Relaxed point defects in Ca3SiO (Pnma)

Each is one defect in a periodic cell, named by the atoms that it adds and removes. Nearby atoms may have rearranged, and its site needn't be the most stable one. Unless it was free, the lattice is the bulk crystal's, which may come from another functional.

One interstitial Ni atom (Ca48NiO16Si16), relaxed in r2SCAN:
81
Lattice="-13.2755 0 0 -6.6377 9.3962 6.6563 -6.6377 9.3962 -6.6563" pbc="T T T"
Ca -8.4 9.347 -5.125
Ca -15.027 9.372 -5.115
Ca -11.708 9.151 -4.88
Ca -18.345 9.417 -4.899
Ca -10.095 11.746 -3.528
Si -6.626 7.035 -3.391
Si -19.881 11.727 -3.375
Ca -16.62 7.032 -3.344
Si -13.236 7.043 -3.255
O -16.571 9.377 -3.338
O -9.939 9.382 -3.333
Ca -16.55 11.719 -3.296
Si -13.266 11.728 -3.346
O -16.623 14.04 -3.319
Ca -9.775 7.033 -3.149
Ca -14.774 14.161 -1.861
Ca -8.122 4.434 -1.842
Ca -14.76 4.724 -1.819
Ca -14.796 9.34 -1.784
Ca -8.155 9.636 -1.808
Ca -21.426 13.87 -1.818
Ca -18.109 9.423 -1.558
Ca -11.476 9.446 -1.554
Ca -11.438 4.625 -1.516
Ca -4.798 4.645 -1.525
Ca -18.09 14.035 -1.505
Ca -11.464 14.047 -1.535
Ca -6.714 7.032 -0.347
Ca -20.022 16.428 -0.198
O -6.607 4.637 -0.059
O -19.884 9.428 -0.055
Ca -13.33 2.327 -0.02
Si -9.955 2.295 -0.03
Si -3.278 2.328 -0.028
O -13.254 4.685 -0.009
Si -16.598 7.037 -0.028
Ca -13.187 7.032 0.013
O -13.254 9.381 -0.009
Si -16.553 11.721 -0.027
Ca -13.332 11.741 -0.02
Si -9.954 11.761 -0.029
O -19.898 14.086 -0.003
O -13.272 14.077 -0.007
Si -23.218 16.434 0.033
Si -16.607 16.433 -0.01
Ca -13.205 16.428 0.037
O -19.897 18.772 -0.003
O -13.27 18.782 -0.006
Si -9.823 7.035 0.145
Ca -6.453 2.322 0.158
Ca -19.728 11.746 0.16
Ca -8.485 4.531 1.446
Ca -15.086 4.737 1.503
Ca -15.053 9.332 1.538
Ca -8.456 9.534 1.476
Ca -21.702 14.087 1.504
Ca -15.075 14.118 1.497
Ca -11.772 4.622 1.817
Ca -5.16 4.94 1.79
Ca -18.4 9.127 1.765
Ca -11.739 9.447 1.783
Ca -11.74 14.045 1.788
Ca -18.381 14.31 1.813
Ni -7.947 7.027 1.956
Ca -16.732 11.72 3.132
O -3.311 4.682 3.306
Si -13.302 7.035 3.307
Ca -10.156 7.032 3.342
O -16.583 9.385 3.309
O -9.981 9.421 3.335
Si -19.904 11.732 3.31
Si -13.242 11.717 3.28
O -23.207 14.085 3.318
O -16.577 14.081 3.323
Ca -9.912 11.745 3.361
Ca -16.446 7.033 3.499
Si -6.431 7.045 3.565
Ca -8.166 9.303 4.829
Ca -14.817 9.593 4.871
Ca -18.129 9.418 5.094
Ca -11.487 9.431 5.116
